Relaxed structures: Fm-3m SrF2(110) on I-42d AgAlS2(103)

5 cells of SrF2(110) on 2 of AgAlS2(103), with [001] along [010]; the film is strained by −1.1% and −2.2% in the plane and +1.5% along its normal. The learned potential PET-MAD placed the film on the substrate, for up to three pairs of terminations. DFT then relaxed up to 6 Å on each side of the interface, with the rest of the substrate held and the rest of the film rigid, and the same atoms of each slab alone.

The interface (28 Ag, 28 Al, 90 F, 56 S and 45 Sr atoms), relaxed in r2SCAN+rVV10:
247
Lattice="5.7075 0 0 0 19.9703 0 0 0 53.76" pbc="T T F"
S 4.802 2.628 7.352
S 1.948 12.613 7.352
S 1.417 8.482 7.783
S 4.27 18.467 7.783
Ag 3.002 3.987 8.018
Ag 0.149 13.972 8.018
Ag 3.39 0.79 8.327
Ag 0.536 10.775 8.327
S 1.149 4.982 9.139
Al 0.466 7.095 9.071
S 4.003 14.967 9.139
Al 3.32 17.081 9.071
Al 5.658 3.003 9.329
Al 2.804 12.988 9.329
S 1.4 1.317 9.882
Ag 2.614 9.203 9.883
S 4.254 11.303 9.882
Ag 5.467 19.189 9.883
S 4.513 7.44 10.515
S 1.659 17.425 10.515
Ag 2.955 5.45 10.933
Ag 0.101 15.435 10.933
S 4.313 3.328 11.149
S 1.46 13.314 11.149
Al 2.821 1.688 11.595
Al 5.675 11.673 11.595
S 1.21 9.811 11.977
S 4.064 19.797 11.977
Al 0 7.956 12.369
Al 2.854 17.941 12.369
S 1.427 6.265 12.85
S 4.281 16.25 12.85
Ag 0 4.165 13.087
Ag 2.854 14.15 13.087
S 1.679 2.28 13.454
S 4.532 12.265 13.454
Ag 0 0.396 13.822
Ag 2.854 10.381 13.822
S 4.281 8.281 14.059
S 1.427 18.266 14.059
Al 2.854 6.612 14.556
Al 0 16.597 14.556
S 4.029 4.727 14.923
S 1.175 14.712 14.923
Al 2.854 2.843 15.29
Al 0 12.828 15.29
S 4.281 1.174 15.787
S 1.427 11.159 15.787
Ag 0 9.059 16.025
Ag 2.854 19.044 16.025
S 1.679 7.174 16.392
S 4.532 17.159 16.392
Ag 0 5.289 16.759
Ag 2.854 15.275 16.759
S 1.427 3.189 16.997
S 4.281 13.174 16.997
Al 0 1.52 17.493
Al 2.854 11.505 17.493
S 4.029 9.621 17.861
S 1.175 19.606 17.861
Al 2.854 7.736 18.228
Al 0 17.721 18.228
S 4.281 6.067 18.724
S 1.427 16.052 18.724
Ag 2.854 3.967 18.962
Ag 0 13.952 18.962
S 4.532 2.083 19.329
S 1.679 12.068 19.329
Ag 2.854 0.198 19.696
Ag 0 10.183 19.696
S 1.427 8.083 19.934
S 4.281 18.068 19.934
Al 0 6.414 20.431
Al 2.854 16.399 20.431
S 1.175 4.529 20.798
S 4.029 14.514 20.798
Al 0 2.645 21.165
Al 2.854 12.63 21.165
S 1.427 0.976 21.662
S 4.281 10.961 21.662
Ag 2.902 8.804 21.899
Ag 5.67 18.881 21.898
S 4.598 6.95 22.335
S 1.656 16.993 22.253
Ag 2.834 5.106 22.664
Ag 5.682 15.126 22.68
S 4.275 3.004 22.871
S 1.401 12.987 22.865
Al 5.704 11.275 23.341
Al 2.836 1.329 23.392
S 1.237 9.426 23.739
S 4.078 19.46 23.765
Al 2.789 17.681 24.099
Al 0.099 7.549 24.171
S 4.076 15.829 24.539
S 1.451 5.763 24.707
Ag 5.564 3.664 24.972
Ag 2.601 13.783 24.995
S 4.429 11.945 25.069
S 1.69 1.915 25.215
Al 0.238 16.1 25.635
Ag 3.023 9.767 25.695
S 1.347 17.954 25.79
Ag 5.558 0.307 25.895
Al 3.32 5.854 25.898
S 4.462 7.736 25.973
Al 0.414 12.354 26.419
S 1.02 14.467 26.881
S 4.154 4.163 27.004
Al 2.971 2.157 27.105
S 1.52 10.847 27.353
S 3.972 0.366 27.752
F 1.777 2.586 28.265
F 2.239 6.14 29.764
F 5.147 6.188 29.819
F 5.194 17.915 29.81
Sr 0.77 19.906 29.755
Sr 0.77 4.259 29.853
F 5.258 13.995 29.897
F 2.214 18.002 29.907
Sr 0.873 8.168 29.962
F 5.215 10.105 29.995
F 2.337 14.031 29.959
Sr 0.932 15.967 29.99
F 2.309 10.026 30.117
Sr 0.98 12.033 30.094
F 5.494 2.121 30.152
F 2.308 0.243 31.704
F 2.325 3.948 31.709
Sr 3.72 6.097 31.818
Sr 3.745 18.039 31.799
F 5.23 0.008 31.897
F 5.211 4.16 31.944
Sr 3.807 14.049 31.901
Sr 3.897 2.067 31.966
F 2.292 8.029 31.968
F 5.208 8.031 31.972
Sr 3.797 10.058 31.963
F 5.242 12.063 32.041
F 2.336 16.043 31.966
F 5.227 16.066 31.957
F 2.381 12.07 32.056
F 2.388 6.017 33.95
F 2.398 18.099 33.935
Sr 0.951 0.064 33.955
F 2.417 2.081 33.968
F 5.228 2.071 33.983
Sr 0.943 4.083 33.98
F 5.181 6.05 33.989
Sr 0.927 8.053 34.012
F 2.376 10.039 34.032
F 5.215 10.047 34.033
Sr 0.946 12.067 34.042
F 2.388 14.079 34.017
F 5.209 14.077 34.015
Sr 0.935 16.063 34.005
F 5.191 18.073 33.98
F 2.348 0.077 36.058
F 5.242 0.079 36.057
Sr 3.796 2.075 36.058
F 2.348 4.071 36.058
F 5.242 4.073 36.057
Sr 3.796 6.069 36.058
F 2.348 8.065 36.058
F 5.242 8.067 36.057
Sr 3.796 10.063 36.058
F 2.348 12.06 36.058
F 5.242 12.061 36.057
Sr 3.796 14.057 36.058
F 2.348 16.053 36.058
F 5.242 16.055 36.057
Sr 3.796 18.051 36.058
Sr 0.942 0.078 38.13
F 2.388 2.076 38.13
F 5.202 2.074 38.13
Sr 0.942 4.072 38.13
F 2.388 6.07 38.13
F 5.202 6.068 38.13
Sr 0.942 8.066 38.13
F 2.388 10.064 38.13
F 5.202 10.062 38.13
Sr 0.942 12.06 38.13
F 2.388 14.058 38.13
F 5.202 14.056 38.13
Sr 0.942 16.054 38.13
F 2.388 18.052 38.13
F 5.202 18.051 38.13
F 2.348 0.077 40.203
F 5.242 0.079 40.202
Sr 3.796 2.075 40.203
F 2.348 4.071 40.203
F 5.242 4.073 40.202
Sr 3.796 6.069 40.203
F 2.348 8.065 40.203
F 5.242 8.067 40.202
Sr 3.796 10.063 40.203
F 2.348 12.06 40.203
F 5.242 12.061 40.202
Sr 3.796 14.057 40.203
F 2.348 16.053 40.203
F 5.242 16.055 40.202
Sr 3.796 18.051 40.203
Sr 0.942 0.078 42.253
F 2.395 2.074 42.285
F 5.2 2.074 42.286
Sr 0.942 4.072 42.253
F 2.395 6.068 42.285
F 5.2 6.068 42.286
Sr 0.942 8.066 42.253
F 2.395 10.062 42.285
F 5.2 10.062 42.286
Sr 0.942 12.06 42.253
F 2.395 14.056 42.285
F 5.2 14.056 42.286
Sr 0.942 16.054 42.253
F 5.2 18.05 42.286
F 2.395 18.05 42.285
F 2.348 0.075 44.32
F 5.241 0.075 44.321
F 2.348 4.069 44.32
F 5.241 4.07 44.321
F 2.348 8.063 44.32
F 5.241 8.064 44.321
F 2.348 12.057 44.32
F 5.241 12.058 44.321
F 2.348 16.051 44.32
F 5.241 16.052 44.321
Sr 3.795 2.072 44.403
Sr 3.795 6.066 44.403
Sr 3.795 10.06 44.403
Sr 3.795 14.054 44.403
Sr 3.795 18.048 44.403
Sr 0.942 0.073 46.268
Sr 0.942 4.067 46.268
Sr 0.942 8.061 46.268
Sr 0.942 12.056 46.268
Sr 0.942 16.049 46.268
F 2.314 2.071 46.403
F 5.281 2.07 46.404
F 2.314 6.065 46.403
F 5.281 6.064 46.404
F 2.314 10.059 46.403
F 5.281 10.058 46.404
F 2.314 14.053 46.403
F 5.281 14.052 46.404
F 2.314 18.047 46.403
F 5.281 18.046 46.404

The strained slab of Fm-3m SrF2(110) alone (90 F and 45 Sr atoms), relaxed in r2SCAN+rVV10:
135
Lattice="5.7075 0 0 0 19.9703 0 0 0 30.24" pbc="T T F"
F 2.315 2.076 6.846
F 5.283 2.076 6.847
F 2.315 6.072 6.846
F 5.283 6.071 6.847
F 2.314 10.066 6.845
F 5.282 10.064 6.848
F 2.315 14.059 6.847
F 5.281 14.058 6.845
F 2.315 18.052 6.846
F 5.281 18.052 6.847
Sr 0.944 0.079 6.985
Sr 0.945 4.074 6.985
Sr 0.944 8.068 6.985
Sr 0.942 12.062 6.984
Sr 0.943 16.056 6.985
Sr 3.798 2.079 8.844
Sr 3.798 6.073 8.845
Sr 3.797 10.067 8.845
Sr 3.795 14.061 8.844
Sr 3.796 18.055 8.845
F 2.352 0.082 8.93
F 5.242 0.081 8.93
F 2.353 4.075 8.931
F 5.244 4.076 8.931
F 2.352 8.069 8.93
F 5.244 8.07 8.93
F 2.349 12.063 8.93
F 5.241 12.064 8.93
F 2.35 16.058 8.931
F 5.241 16.058 8.93
Sr 0.944 0.083 10.999
F 2.394 2.079 10.968
F 5.2 2.079 10.967
Sr 0.944 4.076 10.999
F 2.394 6.074 10.968
F 5.201 6.073 10.968
Sr 0.943 8.071 10.999
F 2.393 10.068 10.968
F 5.2 10.068 10.967
Sr 0.943 12.066 10.999
F 2.393 14.062 10.968
F 5.2 14.063 10.968
Sr 0.943 16.059 10.999
F 2.394 18.056 10.968
F 5.201 18.056 10.968
F 2.35 0.083 13.049
F 5.243 0.085 13.049
Sr 3.797 2.081 13.049
F 2.35 4.077 13.049
F 5.243 4.079 13.049
Sr 3.797 6.075 13.049
F 2.35 8.071 13.049
F 5.243 8.073 13.049
Sr 3.797 10.069 13.049
F 2.35 12.065 13.049
F 5.243 12.067 13.049
Sr 3.797 14.063 13.049
F 2.35 16.059 13.049
F 5.243 16.061 13.049
Sr 3.797 18.057 13.049
Sr 0.943 0.084 15.122
F 2.389 2.082 15.121
F 5.203 2.08 15.121
Sr 0.943 4.078 15.122
F 2.389 6.076 15.121
F 5.203 6.074 15.121
Sr 0.943 8.072 15.122
F 2.389 10.07 15.121
F 5.203 10.068 15.121
Sr 0.943 12.066 15.122
F 2.389 14.064 15.121
F 5.203 14.062 15.121
Sr 0.943 16.06 15.122
F 2.389 18.058 15.121
F 5.203 18.056 15.121
F 2.35 0.083 17.194
F 5.243 0.085 17.194
Sr 3.797 2.081 17.194
F 2.35 4.077 17.194
F 5.243 4.079 17.194
Sr 3.797 6.075 17.194
F 2.35 8.071 17.194
F 5.243 8.073 17.194
Sr 3.797 10.069 17.194
F 2.35 12.065 17.194
F 5.243 12.067 17.194
Sr 3.797 14.063 17.194
F 2.35 16.059 17.194
F 5.243 16.061 17.194
Sr 3.797 18.057 17.194
Sr 0.944 0.084 19.244
Sr 0.944 4.078 19.244
Sr 0.944 8.072 19.244
Sr 0.944 12.066 19.244
Sr 0.944 16.06 19.244
F 2.396 2.08 19.277
F 5.201 2.08 19.277
F 2.396 6.074 19.277
F 5.201 6.074 19.277
F 2.396 10.068 19.277
F 5.201 10.068 19.277
F 2.396 14.062 19.277
F 5.201 14.062 19.277
F 2.396 18.056 19.277
F 5.201 18.056 19.277
F 2.349 0.081 21.311
F 5.242 0.081 21.312
F 2.349 4.075 21.311
F 5.242 4.075 21.312
F 2.349 8.069 21.311
F 5.242 8.069 21.312
F 2.349 12.063 21.311
F 5.242 12.064 21.312
F 2.349 16.057 21.311
F 5.242 16.058 21.312
Sr 3.796 2.078 21.395
Sr 3.796 6.072 21.395
Sr 3.796 10.066 21.395
Sr 3.796 14.06 21.395
Sr 3.796 18.054 21.395
Sr 0.943 0.079 23.259
Sr 0.943 4.073 23.259
Sr 0.943 8.067 23.259
Sr 0.943 12.061 23.259
Sr 0.943 16.055 23.259
F 2.315 2.077 23.395
F 5.282 2.076 23.396
F 2.315 6.071 23.395
F 5.282 6.07 23.396
F 2.315 10.065 23.395
F 5.282 10.064 23.396
F 2.315 14.059 23.395
F 5.282 14.058 23.396
F 2.315 18.053 23.395
F 5.282 18.052 23.396

The interface (28 Ag, 28 Al, 90 F, 56 S and 45 Sr atoms), relaxed in r2SCAN+rVV10:
247
Lattice="5.7075 0 0 0 19.9703 0 0 0 53.76" pbc="T T F"
S 1.427 3.585 7.238
S 4.281 13.57 7.238
S 1.149 0.005 8.243
S 4.002 9.991 8.243
Al 0.502 2.16 8.451
Al 3.356 12.145 8.451
Ag 2.536 4.278 9.287
Ag 5.39 14.263 9.287
S 4.2 6.455 9.378
S 1.346 16.441 9.378
Al 3.166 8.375 9.47
Al 0.312 18.36 9.47
S 4.541 2.518 9.925
S 1.688 12.503 9.925
Ag 2.708 0.746 10.132
Ag 5.562 10.731 10.132
S 1.262 8.58 10.564
S 4.116 18.565 10.564
Al 5.674 6.737 11.026
Al 2.821 16.722 11.026
S 1.216 4.922 11.426
S 4.07 14.907 11.426
Al 5.685 3.061 11.77
Al 2.831 13.046 11.77
S 1.419 1.375 12.262
S 4.273 11.361 12.262
Ag 2.852 9.237 12.453
Ag 5.705 19.222 12.453
S 4.525 7.368 12.888
S 1.671 17.353 12.888
Ag 2.854 5.487 13.253
Ag 0 15.473 13.253
S 4.281 3.387 13.491
S 1.427 13.372 13.491
Al 2.854 1.718 13.987
Al 0 11.703 13.987
S 1.175 9.819 14.355
S 4.029 19.804 14.355
Al 0 7.934 14.722
Al 2.854 17.919 14.722
S 1.427 6.265 15.218
S 4.281 16.25 15.218
Ag 0 4.165 15.456
Ag 2.854 14.15 15.456
S 1.679 2.28 15.823
S 4.532 12.265 15.823
Ag 0 0.396 16.191
Ag 2.854 10.381 16.191
S 4.281 8.281 16.428
S 1.427 18.266 16.428
Al 2.854 6.612 16.925
Al 0 16.597 16.925
S 4.029 4.727 17.292
S 1.175 14.712 17.292
Al 2.854 2.843 17.659
Al 0 12.828 17.659
S 4.281 1.174 18.156
S 1.427 11.159 18.156
Ag 0 9.059 18.393
Ag 2.854 19.044 18.393
S 1.679 7.174 18.761
S 4.532 17.159 18.761
Ag 0 5.289 19.128
Ag 2.854 15.275 19.128
S 1.427 3.189 19.366
S 4.281 13.174 19.366
Al 0 1.52 19.862
Al 2.854 11.505 19.862
S 4.029 9.621 20.229
S 1.175 19.606 20.229
Al 2.854 7.736 20.596
Al 0 17.721 20.596
S 4.281 6.067 21.093
S 1.427 16.052 21.093
Ag 2.854 3.967 21.331
Ag 0 13.952 21.331
S 4.532 2.083 21.698
S 1.679 12.068 21.698
Ag 2.854 0.198 22.065
Ag 0 10.183 22.065
S 1.427 8.083 22.303
S 4.281 18.068 22.303
Al 5.692 6.412 22.81
Al 2.864 16.369 22.768
S 1.22 4.568 23.193
S 4.035 14.494 23.181
Al 0 2.699 23.558
Al 2.81 12.614 23.552
S 4.195 10.878 23.944
S 1.507 1.066 24.011
Ag 0.11 18.948 24.189
Ag 2.705 8.823 24.424
S 1.674 16.948 24.61
S 4.553 6.98 24.686
S 1.286 12.985 25.18
Ag 5.538 15.116 25.202
S 4.371 3.062 25.339
Ag 2.665 5.051 25.333
Al 5.534 11.271 25.709
Al 2.886 1.394 25.797
Al 3.336 17.368 25.998
Al 0.512 7.399 26.113
S 4.141 19.413 26.075
S 1.173 9.512 26.321
Ag 3.15 13.793 26.714
Ag 0.592 3.633 27.078
S 4.311 15.936 27.235
Ag 0.359 0.019 27.448
S 1.47 5.952 27.363
S 4.415 11.766 27.507
S 2.024 1.722 27.761
Ag 1.913 11.358 28.14
F 0.165 3.61 29.814
F 0.186 19.537 29.795
Sr 4.42 1.635 30.015
F 3.155 3.685 30.015
Sr 4.531 5.657 30.004
F 0.243 7.652 29.96
F 3.198 7.688 29.961
F 0.476 11.57 29.975
F 3.161 19.503 30.002
Sr 4.611 9.611 30.093
Sr 4.631 13.598 30.117
F 3.182 15.503 30.09
F 0.271 15.566 30.052
Sr 4.52 17.507 30.089
F 3.219 11.602 30.175
Sr 1.651 3.622 31.919
Sr 1.67 19.581 31.948
F 0.189 1.599 31.951
F 3.087 1.615 32.019
F 0.224 5.612 31.985
F 3.137 5.624 32.017
Sr 1.711 7.604 31.951
Sr 1.709 15.577 32.028
F 0.236 17.6 32.036
F 0.277 9.621 32.069
F 3.182 9.585 32.072
Sr 1.747 11.586 32.123
F 0.286 13.55 32.092
F 3.184 13.583 32.103
F 3.125 17.58 32.07
Sr 4.532 1.618 34.09
F 0.282 3.6 34.06
F 3.076 3.61 34.059
Sr 4.542 5.597 34.092
F 0.303 7.583 34.074
F 3.101 7.595 34.092
Sr 4.564 9.571 34.133
F 0.295 11.586 34.131
F 3.137 11.584 34.145
Sr 4.563 13.6 34.144
F 0.291 15.6 34.1
F 3.112 15.592 34.118
Sr 4.545 17.602 34.118
F 0.285 19.601 34.074
F 3.082 19.592 34.068
F 0.25 1.609 36.166
F 3.143 1.61 36.165
Sr 1.697 3.606 36.166
F 0.25 5.603 36.166
F 3.143 5.604 36.165
Sr 1.697 7.6 36.166
F 0.25 9.597 36.166
F 3.143 9.598 36.165
Sr 1.697 11.595 36.166
F 0.25 13.591 36.166
F 3.143 13.592 36.165
Sr 1.697 15.588 36.166
F 0.25 17.585 36.166
F 3.143 17.586 36.165
Sr 1.697 19.583 36.166
Sr 4.551 1.609 38.238
F 0.289 3.607 38.238
F 3.103 3.606 38.238
Sr 4.551 5.603 38.238
F 0.289 7.601 38.238
F 3.103 7.6 38.238
Sr 4.551 9.597 38.238
F 0.289 11.595 38.238
F 3.103 11.594 38.238
Sr 4.551 13.591 38.238
F 0.289 15.589 38.238
F 3.103 15.588 38.238
Sr 4.551 17.586 38.238
F 0.289 19.583 38.238
F 3.103 19.582 38.238
F 0.25 1.609 40.31
F 3.143 1.61 40.31
Sr 1.697 3.606 40.311
F 0.25 5.603 40.31
F 3.143 5.604 40.31
Sr 1.697 7.6 40.311
F 0.25 9.597 40.31
F 3.143 9.598 40.31
Sr 1.697 11.595 40.311
F 0.25 13.591 40.31
F 3.143 13.592 40.31
Sr 1.697 15.588 40.311
F 0.25 17.585 40.31
F 3.143 17.586 40.31
Sr 1.697 19.583 40.311
Sr 4.551 1.61 42.361
F 0.296 3.605 42.393
F 3.101 3.605 42.394
Sr 4.551 5.604 42.361
F 0.296 7.599 42.393
F 3.101 7.599 42.394
Sr 4.551 9.598 42.361
F 0.296 11.593 42.393
F 3.101 11.593 42.394
Sr 4.551 13.592 42.361
F 0.296 15.588 42.393
F 3.101 15.587 42.394
Sr 4.551 17.586 42.361
F 0.296 19.581 42.393
F 3.101 19.581 42.394
F 0.249 1.607 44.428
F 3.142 1.607 44.428
F 0.249 5.601 44.428
F 3.142 5.601 44.428
F 0.249 9.595 44.428
F 3.142 9.595 44.428
F 0.249 13.589 44.428
F 3.142 13.589 44.428
F 0.249 17.583 44.428
F 3.142 17.583 44.428
Sr 1.696 3.603 44.511
Sr 1.696 7.598 44.511
Sr 1.696 11.592 44.511
Sr 1.696 15.586 44.511
Sr 1.696 19.58 44.511
Sr 4.551 1.605 46.376
Sr 4.551 5.599 46.376
Sr 4.551 9.593 46.376
Sr 4.551 13.587 46.376
Sr 4.551 17.581 46.376
F 0.215 3.602 46.511
F 3.182 3.601 46.512
F 0.215 7.596 46.511
F 3.182 7.595 46.512
F 0.215 11.59 46.511
F 3.182 11.589 46.512
F 0.215 15.584 46.511
F 3.182 15.584 46.512
F 0.215 19.578 46.511
F 3.182 19.578 46.512
